Relaxed structures from a DFT study of a vacancy of O next to interstitial H in Al2O3 (R-3c)

They can include metastable forms, forms that only their symmetry keeps from distorting, and reference structures, such as a clean host or a free molecule. Many lattices were held, and may come from another functional. Learned potentials proposed many of the starting structures, and made any amorphous part.

A supercell with the defect (76 Al, 1 H and 113 O atoms, charge +1), relaxed in r2SCAN:
190
Lattice="4.7596 10.9917 -4.3321 7.1393 -9.6178 -4.3321 -11.8989 -1.374 -4.3321" pbc="T T T"
Al 0.004 -0.001 -11.074
Al -0.003 -2.743 -10.588
Al -2.385 1.376 -10.589
Al 2.397 1.363 -10.605
O 1.687 2.857 -9.76
O -3.11 5.401 -9.765
O -3.108 -5.386 -9.746
O -0.922 -4.118 -9.745
O -3.11 -2.86 -9.746
O 1.648 -2.854 -9.747
O 4.027 -1.262 -9.749
O -0.733 -1.247 -9.744
O -3.302 0.003 -9.745
O 1.449 0.017 -9.739
O 6.218 -0.005 -9.749
O -0.745 1.296 -9.713
O 4.035 1.261 -9.75
O -3.103 2.867 -9.729
O -0.929 4.104 -9.719
Al 0.08 2.756 -8.973
Al -4.758 -5.495 -8.908
Al 0.001 -5.493 -8.905
Al -2.387 -1.374 -8.908
Al 2.374 -1.37 -8.906
Al 7.139 -1.378 -8.906
Al -4.769 2.744 -8.905
Al 4.763 2.746 -8.908
Al -2.382 6.895 -8.91
Al -2.436 4.19 -8.492
Al -4.757 -8.245 -8.426
Al -2.38 -4.12 -8.424
Al 2.38 -4.12 -8.422
Al -4.762 -0.005 -8.428
Al -0.014 0.003 -8.419
Al 4.761 -0.001 -8.426
Al 9.519 0.002 -8.42
Al 2.394 4.127 -8.425
Al -4.764 8.245 -8.427
O -3.839 -9.615 -7.575
O -6.408 -8.354 -7.578
O -1.647 -8.356 -7.588
O -4.032 -6.763 -7.57
O 0.73 -6.757 -7.581
O -6.215 -5.5 -7.578
O -1.457 -5.491 -7.581
O 3.304 -5.5 -7.588
O -4.03 -4.236 -7.578
O 0.73 -4.231 -7.581
O 5.491 -4.239 -7.59
O -6.411 -2.639 -7.583
O -1.65 -2.629 -7.581
O 3.107 -2.634 -7.582
O 7.87 -2.638 -7.584
O -3.836 -1.374 -7.576
O 0.917 -1.364 -7.581
O 5.681 -1.377 -7.585
O 10.442 -1.37 -7.578
O -6.408 -0.112 -7.581
O -1.66 -0.093 -7.574
O 3.103 -0.107 -7.587
O 7.868 -0.111 -7.581
O -4.022 1.484 -7.578
O 0.675 1.522 -7.573
O 5.486 1.486 -7.582
O 10.251 1.492 -7.573
O -6.21 2.749 -7.58
H -1.574 2.748 -7.582
O 3.291 2.747 -7.581
O 8.063 2.753 -7.575
O -4.022 4.013 -7.584
O 0.676 3.973 -7.588
O 5.485 4.009 -7.58
O -6.409 5.61 -7.582
O -1.661 5.588 -7.587
O 3.102 5.6 -7.575
O -3.837 6.869 -7.586
O 0.917 6.858 -7.581
O -6.41 8.135 -7.579
O -1.649 8.123 -7.58
O -4.029 9.727 -7.582
Al -7.145 -6.871 -6.772
Al -2.367 -6.868 -6.749
Al 2.377 -6.868 -6.737
Al -4.764 -2.75 -6.74
Al 0.003 -2.747 -6.74
Al 4.76 -2.75 -6.743
Al 9.52 -2.745 -6.738
Al -2.436 1.306 -6.671
Al -7.136 1.373 -6.737
Al 2.394 1.367 -6.738
Al 7.139 1.372 -6.742
Al -4.764 5.503 -6.736
Al -0.013 5.492 -6.743
Al 4.759 5.494 -6.737
Al -2.375 9.614 -6.74
Al 2.38 -9.621 -6.251
Al -4.758 -5.493 -6.258
Al 0.003 -5.493 -6.257
Al 4.76 -5.497 -6.257
Al -7.138 -1.372 -6.26
Al -2.381 -1.401 -6.253
Al 2.38 -1.376 -6.258
Al 7.138 -1.375 -6.258
Al -9.514 2.749 -6.25
Al 4.764 2.748 -6.256
Al -4.769 2.753 -6.256
Al -2.388 6.87 -6.254
Al 2.375 6.866 -6.254
Al 7.128 6.877 -6.268
Al 0.081 2.74 -6.189
O 4.033 -9.73 -5.413
O 1.653 -8.133 -5.414
O 6.411 -8.132 -5.416
O -0.917 -6.867 -5.414
O 3.84 -6.87 -5.415
O -3.114 -5.619 -5.403
O 1.653 -5.607 -5.417
O 6.412 -5.608 -5.415
O -5.491 -4.016 -5.414
O -0.731 -4.01 -5.415
O 4.032 -4.012 -5.418
O -3.305 -2.759 -5.413
O 6.217 -2.75 -5.417
O -8.064 -2.741 -5.418
O 1.455 -2.745 -5.418
O -10.249 -1.482 -5.417
O -5.489 -1.491 -5.413
O -0.732 -1.483 -5.416
O 4.03 -1.485 -5.419
O -7.864 0.112 -5.417
O -3.109 0.093 -5.398
O 1.646 0.122 -5.427
O 6.413 0.11 -5.416
O -10.44 1.374 -5.415
O -5.675 1.372 -5.415
O -0.929 1.391 -5.444
O 3.843 1.371 -5.417
O -7.863 2.639 -5.415
O -3.102 2.629 -5.433
O 1.687 2.638 -5.402
O 6.413 2.636 -5.413
O -5.487 4.236 -5.417
O -0.745 4.199 -5.45
O 4.038 4.233 -5.412
O -3.303 5.494 -5.417
O 1.449 5.478 -5.422
O 6.222 5.498 -5.414
O -0.733 6.743 -5.418
O 4.028 6.756 -5.414
O 1.65 8.351 -5.414
O 6.408 8.359 -5.418
O 3.836 9.619 -5.415
Al 4.76 -8.244 -4.574
Al -2.38 -4.126 -4.569
Al 2.379 -4.12 -4.58
Al -9.515 0.001 -4.58
Al -4.77 -0.008 -4.563
Al 0.002 -0.005 -4.573
Al 4.763 -0.004 -4.576
Al -2.385 4.12 -4.574
Al 2.398 4.133 -4.557
Al 4.757 8.244 -4.574
Al 2.376 -6.872 -4.093
Al -4.756 -2.752 -4.089
Al -0.003 -2.75 -4.09
Al 4.759 -2.747 -4.095
Al -7.136 1.376 -4.092
Al -2.385 1.375 -4.058
Al 2.392 1.373 -4.082
Al 0.005 5.498 -4.088
Al 4.764 5.501 -4.09
O 3.106 -5.386 -3.251
O 0.919 -4.124 -3.25
O 3.106 -2.86 -3.254
O 0.728 -1.26 -3.253
O -1.455 0.002 -3.253
O 3.303 -0.001 -3.252
O 0.727 1.267 -3.261
O -1.648 2.858 -3.253
O 0.921 4.12 -3.255
O -1.654 -2.864 -3.249
O -4.031 -1.266 -3.246
O -6.216 -0.002 -3.249
O -4.032 1.263 -3.247
O 3.114 2.861 -3.243
O 3.111 5.387 -3.248
Al -2.38 -1.379 -2.404
Al 2.379 -1.373 -2.41
Al 0.004 2.749 -2.404
Al 0 -0.001 -1.923
